Relaxed structures: amorphous Si45La36Al19 oxide

A learned potential made each cell by melting and quenching, and set its density. DFT then relaxed only the atoms.

A cell of the glass (Al6La10O50Si13), relaxed in r2SCAN:
79
Lattice="10.4318 0 0 0 10.4318 0 0 0 10.4318" pbc="T T T"
La 6.257 6.144 0.09
Si 4.476 3.022 0.355
O 4.422 4.623 0.646
La 1.747 0.69 0.811
La 9.066 3.197 0.816
O 9.385 8.963 0.915
La 2.08 4.844 1.043
Al 5.529 9.415 1.007
O 2.784 7.257 1.138
O 8.186 5.607 1.423
O 4.778 2.25 1.723
O 6.795 8.46 1.84
O 0.647 2.731 1.892
O 7.473 2.901 2.183
Si 8.376 8.824 2.171
O 4.465 9.724 2.333
Si 2.282 7.733 2.635
O 1.034 6.662 2.736
O 1.851 9.29 2.7
Al 6.012 2.494 2.937
Si 8.418 6 2.955
O 8.325 10.204 3.032
O 2.565 1.449 3.204
O 8.798 7.59 3.175
Al 3.186 10.295 3.387
Al 1.356 2.656 3.512
O 1.768 4.392 3.606
O 9.616 5.139 3.653
O 3.375 7.364 3.73
O 7 5.842 3.779
O 6.132 1.048 3.972
Si 0.732 5.6 3.973
O 5.58 3.613 4.285
La 5.45 8.116 4.302
Si 7.545 0.327 4.372
Si 6.194 4.966 4.929
O 8.429 1.51 5.045
O 0.573 2.349 5.028
O 3.746 9.984 4.994
O 5.095 6.023 5.436
O 0.924 6.285 5.389
O 7.157 9.54 5.372
O 10.33 10.192 5.362
Si 9.943 1.286 5.616
La 4.897 1.941 6.138
O 7.19 4.563 6.166
La 10.16 8.207 6.327
Si 3.255 9.54 6.531
O 7.983 7.072 6.734
O 2.012 8.536 6.662
O 3.499 3.553 6.811
La 3.055 6.11 6.83
O 4.541 8.548 6.855
O 3.148 0.59 7.213
O 9.945 1.642 7.209
Si 7.549 5.641 7.377
O 6.221 0.888 7.807
O 1.041 4.914 7.848
La 1.734 2.6 7.857
La 6.61 8.831 7.865
O 8.789 5.029 8.301
O 6.22 5.824 8.275
O 9.175 9.623 8.462
Al 9.431 0.905 8.702
Si 10.303 5.524 8.785
O 10.28 7.159 8.862
O 3.054 6.711 9.092
Si 6.486 1.366 9.33
O 8.065 1.728 9.472
O 7.601 7.765 9.628
O 0.283 1.484 9.725
O 5.628 2.714 9.661
Al 9.226 8.332 9.699
O 2.475 9.341 9.974
Si 3.225 7.941 10.1
O 2.966 2.656 10.235
O 6.139 0.144 10.315
O 0.146 4.881 10.258
O 4.856 8.197 10.313

A cell of the glass (Al5La11O50Si13), relaxed in r2SCAN:
79
Lattice="10.4837 0 0 0 10.4837 0 0 0 10.4837" pbc="T T T"
O 8.189 7.653 0.059
Si 8.372 3.756 0.176
O 8.84 2.172 0.433
O 5.537 7.062 0.67
O 2.589 1.619 0.945
O 0.226 10.269 0.881
Si 4.178 1.95 0.955
O 3.464 8.777 1.003
O 4.381 3.623 1.201
O 7.876 10.028 1.282
Al 9.228 0.693 1.378
O 0.586 3.938 1.456
O 8.529 4.757 1.495
Si 4.313 7.555 1.643
O 3.564 6.093 1.959
O 4.74 1.065 2.213
Si 10.006 4.684 2.347
La 7.258 6.859 2.332
Si 4.271 4.687 2.497
La 2.254 10.404 2.642
O 10.287 6.2 2.818
O 9.598 1.135 3
O 5.047 8.092 3.02
O 5.763 5.03 3.052
La 6.301 0.051 3.578
O 9.496 3.8 3.631
O 3.324 4.036 3.601
O 1.7 8.468 3.854
Si 9.052 2.276 3.999
O 7.434 2.145 4.109
Al 0.653 7.056 4.139
O 7.677 8.608 4.141
O 1.917 1.376 4.474
Al 2.838 2.822 4.708
O 4.24 10.094 5.026
O 4.488 2.209 5.142
O 1.782 6.112 5.135
O 9.776 7.321 5.198
La 3.664 7.736 5.239
Si 8.665 8.451 5.448
O 9.747 2.102 5.465
La 6.197 3.898 5.464
O 5.732 6.257 5.726
O 9.353 9.796 5.973
Si 4.5 0.836 6.069
O 2.381 3.654 6.276
Al 1.253 5.088 6.433
La 0.832 0.312 6.51
O 10.084 4.53 6.593
O 5.95 0.711 6.728
O 7.768 7.791 6.709
Si 9.492 3.039 6.81
O 7.895 3.177 7.021
Si 6.276 7.131 6.997
O 3.364 1.165 7.227
O 2.213 8.58 7.239
O 5.107 8.21 7.262
Al 3.428 2.963 7.596
O 5.097 3.516 7.598
O 10.312 2.159 7.879
O 1.102 6.159 7.86
O 6.642 6.159 8.25
Si 1.867 7.487 8.398
La 9.081 6.388 8.549
La 6.764 1.729 8.663
O 1.247 0.187 8.986
O 2.818 3.698 9.033
O 3.237 7.104 9.157
La 4.242 9.379 9.195
O 0.675 8.142 9.426
O 9.142 9.834 9.422
O 6.545 9.696 9.504
O 9.403 4.377 9.567
La 4.831 5.108 9.556
Si 0.27 9.718 9.801
O 4.842 1.501 10.026
La 0.986 2.732 10.015
O 6.868 3.757 10.107
Si 7.853 9.218 10.3

A cell of the glass (Al6La10O50Si13), relaxed in r2SCAN:
79
Lattice="10.4318 0 0 0 10.4318 0 0 0 10.4318" pbc="T T T"
O 0.407 4.189 0.114
Si 10.012 2.71 0.17
Al 1.932 7.619 0.249
O 2.303 9.437 0.264
O 7.956 0.045 0.51
La 6.901 6.036 0.473
O 0.804 1.714 0.622
La 2.752 3.368 0.633
Si 3.693 10.185 0.812
O 3.743 1.353 0.976
O 8.817 2.913 1.214
O 9.331 6.1 1.22
La 6.699 1.994 1.482
Al 7.602 8.995 1.595
O 1.25 7.464 1.806
O 6.346 7.799 1.873
La 0.367 10.048 1.925
O 9.192 8.535 2.173
O 3.616 4.477 2.401
O 6.343 4.504 2.416
O 3.867 9.64 2.351
Al 10.12 7.086 2.659
O 7.231 10.142 3.038
Si 4.969 4.553 3.342
O 0.071 5.542 3.494
O 7.64 2.167 3.65
La 8.544 4.453 3.807
O 1.856 0.255 3.872
Si 3.287 9.891 3.915
La 5.683 8.139 4.02
O 9.672 0.539 4.069
Si 8.015 0.674 4.138
O 4.773 5.978 4.104
La 2.283 6.143 4.165
O 7.86 6.871 4.19
O 0.37 8.05 4.178
O 5.014 3.312 4.372
O 3.248 8.37 4.439
O 4.377 0.29 4.738
Al 0.643 0.53 5.141
O 2.111 3.99 5.331
O 9.744 3.356 5.546
O 7.547 0.334 5.63
Si 7.927 6.994 5.808
Si 0.241 8.124 5.775
La 4.258 2.166 6.101
Si 0.833 3.433 6.116
O 1.156 1.787 6.328
O 7.899 5.465 6.294
O 6.763 8.071 6.277
O 0.622 9.634 6.301
O 1.165 6.962 6.424
O 9.209 7.817 6.364
Al 7.139 9.71 6.949
O 5.925 3.338 7.482
O 0.631 4.302 7.513
La 8.356 3.667 7.609
O 5.66 10.364 7.619
Al 1.322 5.892 7.8
O 3.027 5.879 7.848
O 3.148 0.098 8.167
O 4.442 8.099 8.237
O 8.343 9.943 8.196
La 0.915 0.418 8.537
Si 4.498 9.716 8.518
Si 4.044 6.635 8.796
Si 5.271 3.891 8.856
O 5.339 5.607 8.93
O 3.761 3.37 9
O 9.645 2.23 9.099
O 8.771 5.28 9.291
O 0.764 6.548 9.518
Si 8.553 9.493 9.715
O 10.174 9.47 9.964
O 6.227 3.552 10.123
O 7.812 8.147 10.199
O 4.842 9.811 10.151
Si 10.002 5.6 10.269
O 3.415 6.801 10.291

A cell of the glass (Al5La11O50Si13), relaxed in r2SCAN:
79
Lattice="10.4837 0 0 0 10.4837 0 0 0 10.4837" pbc="T T T"
La 7.426 2.621 0.084
O 6.871 0.24 0.237
Si 2.293 3.718 0.201
O 7.099 8.188 0.222
La 6.09 5.988 0.341
O 0.896 7.409 0.295
Si 0.108 6.015 0.579
O 1.175 4.795 0.712
O 9.789 1.469 0.933
O 5.385 2.887 0.916
O 3.761 7.023 0.888
La 2.595 9.342 1.204
Si 7.285 9.475 1.233
O 8.938 9.584 1.434
O 2.881 3.105 1.623
O 7.678 4.432 1.617
O 3.993 0.63 1.701
Si 4.297 2.212 1.875
O 9.661 6.092 1.898
Si 9.869 0.308 2.11
O 0.839 10.217 2.383
Si 3.876 6.789 2.517
O 6.508 9.466 2.608
Si 8.863 4.824 2.668
O 5.289 6.019 2.7
O 9.969 3.714 2.975
O 3.683 8.274 3.209
O 2.706 5.974 3.301
O 4.726 2.349 3.442
O 9.195 0.848 3.515
La 1.534 3.97 3.892
O 8.178 5.293 4.087
La 4.98 10.344 4.072
La 5.454 4.384 4.458
O 0.399 5.875 5.019
La 1.949 7.618 5.048
Si 9.291 0.448 5.081
O 2.771 9.97 5.117
O 1.676 2.039 5.297
Al 9.178 5.939 5.399
O 8.019 9.987 5.393
O 0.232 10.216 5.443
O 3.545 4.145 5.596
Si 1.688 0.5 5.738
O 8.656 7.545 5.752
O 5.675 0.806 6.08
O 9.199 1.704 6.149
O 6.044 8.406 6.229
Si 7.706 8.676 6.302
O 6.554 3.324 6.502
O 6.087 5.825 6.497
O 3.688 7.12 6.559
O 8.8 5.156 6.994
Si 5.251 7.123 6.959
Si 6.021 1.928 7.146
O 1.97 0.61 7.366
Al 7.107 4.732 7.44
La 2.812 3.099 7.451
Si 8.963 1.734 7.752
O 1.225 4.939 7.935
O 7.903 8.965 7.884
O 1.139 8.329 7.973
O 7.366 1.469 8.075
O 4.852 1.99 8.24
Al 10.015 4.78 8.263
O 9.417 3.101 8.516
Al 2.006 9.774 8.499
O 5.296 7.24 8.584
O 9.74 0.651 8.66
La 5.75 9.728 8.902
La 2.688 6.668 8.964
O 6.887 4.555 9.147
O 3.481 9.255 9.269
La 9.676 8.612 9.394
O 3.358 4.442 9.717
O 9.688 5.828 9.691
O 1.563 2.521 9.841
Al 0.318 1.301 9.978
O 1.109 10.216 9.981

A cell of the glass (Al6La10O50Si13), relaxed in r2SCAN:
79
Lattice="10.4318 0 0 0 10.4318 0 0 0 10.4318" pbc="T T T"
O 2.303 0.761 0.066
O 9.921 4.376 0.199
O 9.846 1.854 0.339
O 1.376 7.703 0.267
La 9.635 6.683 0.382
O 3.953 7.849 0.813
La 5.383 5.962 0.917
Si 9.192 0.452 1.013
La 1.508 3.066 1.232
O 10.408 9.831 1.165
La 5.908 2.329 1.615
O 4.14 3.95 1.722
O 6.963 4.615 2.141
La 2.42 9.891 2.187
O 8.307 0.958 2.275
O 3.985 1.087 2.717
O 9.204 6.025 2.786
O 1.123 1.446 2.953
O 6.798 7.001 3.048
O 1.841 4.458 3.128
Si 7.675 5.574 3.239
Al 3.569 4.241 3.349
O 2.175 7.722 3.5
O 4.73 8.477 3.644
O 6.146 1.403 3.69
O 4.162 5.859 3.834
Al 7.802 0.658 3.982
Si 6.328 8.182 4.116
O 7.311 9.421 4.079
La 0.588 6.041 4.243
Si 3.603 7.386 4.186
Si 4.539 1.409 4.307
Si 0.285 1.743 4.3
O 9.887 3.114 4.271
O 4.219 3.054 4.485
O 9.754 0.378 4.604
O 7.549 5.052 4.757
O 3.222 0.415 4.98
O 7.814 1.581 5.603
O 6.132 7.622 5.606
O 1.197 1.886 5.691
O 3.464 7.37 5.792
O 5.243 0.997 5.936
O 9.627 8.044 5.885
La 5.307 5.36 6.119
Al 9.984 9.757 6.056
Si 2.202 0.718 6.221
La 8.935 3.725 6.298
O 10.324 5.676 6.469
O 1.287 9.821 6.456
Si 6.544 1.673 6.569
O 6.388 3.228 7.147
Si 9.557 6.965 7.11
La 4.605 8.871 7.111
O 3.538 4.672 7.359
O 8.025 6.388 7.475
O 9.386 10.243 7.635
O 2.881 0.919 7.701
O 6.829 1.051 8.049
O 5.462 6.778 8.137
O 6.976 8.782 8.228
O 9.463 3.007 8.372
Si 6.98 7.178 8.504
O 10.083 7.536 8.534
Al 7.92 10.209 8.571
O 2.965 8.422 8.802
Si 3.622 4.532 8.929
Al 6.152 2.787 8.951
La 0.876 9.67 9.113
Al 3.297 1.596 9.311
O 5.191 4.285 9.42
O 2.711 3.275 9.485
O 4.983 1.687 9.737
O 3.137 5.841 9.827
Si 9.137 3.115 9.92
O 7.382 6.792 10.034
O 7.505 3.005 10.103
Si 2.874 7.454 10.11
O 8.249 10.291 10.261

A cell of the glass (Al5La11O50Si13), relaxed in r2SCAN:
79
Lattice="10.4837 0 0 0 10.4837 0 0 0 10.4837" pbc="T T T"
O 2.147 10.027 0.022
O 4.947 3.43 0.3
O 0.897 7.346 0.384
O 9.695 0.824 0.6
Al 7.994 1.072 0.558
Al 9.698 6.976 0.56
La 1.57 4.728 0.667
Si 5.205 6.704 0.764
O 5.292 8.324 0.898
O 4.273 0.969 1.128
Si 0.218 1.935 1.207
Si 4.267 2.532 1.534
O 3.811 6.194 1.501
O 6.524 6.237 1.587
O 10.124 3.312 1.943
O 2.882 3.205 1.974
La 7.338 8.533 2.112
O 7.494 0.804 2.225
La 7.954 4.421 2.177
O 9.263 6.643 2.238
O 0.985 1.212 2.433
La 2.504 9.999 2.376
O 5.248 2.694 2.906
Si 3.298 6.355 3.062
O 2.001 5.379 3.19
O 2.685 7.81 3.39
O 0.249 9.231 3.495
Si 7.592 1.153 3.805
O 3.392 1.127 4.035
O 4.55 6.033 4.047
O 7.935 2.672 4.143
La 1.399 2.764 4.113
Si 4.814 1.813 4.244
O 7.134 5.323 4.165
La 0.485 6.944 4.223
O 6.476 7.958 4.177
O 6.096 0.756 4.459
O 8.514 10.442 4.47
Si 6.042 6.445 4.591
Si 10.136 10.033 4.775
O 0.454 0.822 5.306
O 0.204 4.589 5.346
O 4.8 2.716 5.615
O 9.961 8.738 5.82
La 6.926 3.898 6.158
O 6.006 6.355 6.213
La 6.542 9.291 6.295
O 1.884 6.272 6.389
O 2.322 3.566 6.524
Si 1.226 4.802 6.599
O 4.525 9.048 6.769
Al 3.822 2.809 7.158
La 3.964 6.947 7.471
Al 9.887 8.388 7.539
O 7.076 2.086 7.599
O 9.351 6.733 7.793
O 4.932 3.963 8.01
O 3.429 1.418 8.119
O 0.467 4.68 8.057
O 8.534 9.395 8.054
O 8.316 4.272 8.191
O 9.595 1.961 8.356
O 0.761 8.968 8.417
Si 9.539 5.324 8.541
La 1.084 1.005 8.606
Si 8.185 2.615 8.642
O 6.261 8.476 8.658
O 3.312 8.027 9.302
Si 7.624 8.982 9.328
O 2.987 4.746 9.425
Si 4.547 4.421 9.541
La 4.477 10.104 9.534
O 5.267 5.894 9.806
Al 1.709 8.47 9.805
O 7.745 2.604 10.235
O 9.572 5.435 10.173
O 7.15 10.248 10.26
O 8.46 8.068 10.413
O 1.121 2.471 10.458
